Relaxed structures from a DFT study of a free-standing 1.12 nm thick (10-10) film of MoP (P-6m2); 8 atomic layers, unlike faces with the top one P-terminated, with 9.7 Cl atoms/nm² adsorbed in an ordered layer on the top face

They can include metastable forms, forms that only their symmetry keeps from distorting, and reference structures, such as a clean host or a free molecule. Many lattices were held, and may come from another functional.

A film (1 Cl, 4 Mo and 4 P atoms), relaxed in PBEsol:
9
Lattice="3.1801 0 0 0 3.2359 0 0 0 24.3" pbc="T T F"
Mo 0.132 1.649 7.693
P 1.722 0.032 8.318
Mo 0.133 0.028 10.203
P 1.723 1.644 11.145
Mo 0.134 1.625 13.016
P 1.724 0.005 13.911
Mo 0.133 0.009 15.739
P 1.723 1.62 16.685
Cl 0.132 3.155 18.306

A film (1 Cl, 4 Mo and 4 P atoms), relaxed in PBEsol:
9
Lattice="3.1801 0 0 0 3.2359 0 0 0 24.3" pbc="T T F"
Mo 3.163 1.536 7.699
P 1.573 3.154 8.333
Mo 3.163 3.154 10.214
P 1.573 1.536 11.158
Mo 3.163 1.536 13.027
P 1.573 3.154 13.919
Mo 3.163 3.154 15.737
P 1.573 1.536 16.792
Cl 1.573 1.536 18.833

A film (1 Cl, 4 Mo and 4 P atoms), relaxed in r2SCAN:
9
Lattice="3.1801 0 0 0 3.2359 0 0 0 24.3" pbc="T T F"
Mo 3.163 1.536 7.634
P 1.573 3.154 8.275
Mo 3.163 3.154 10.172
P 1.573 1.536 11.142
Mo 3.163 1.536 13.032
P 1.573 3.154 13.942
Mo 3.163 3.154 15.779
P 1.573 1.536 16.851
Cl 1.573 1.536 18.887
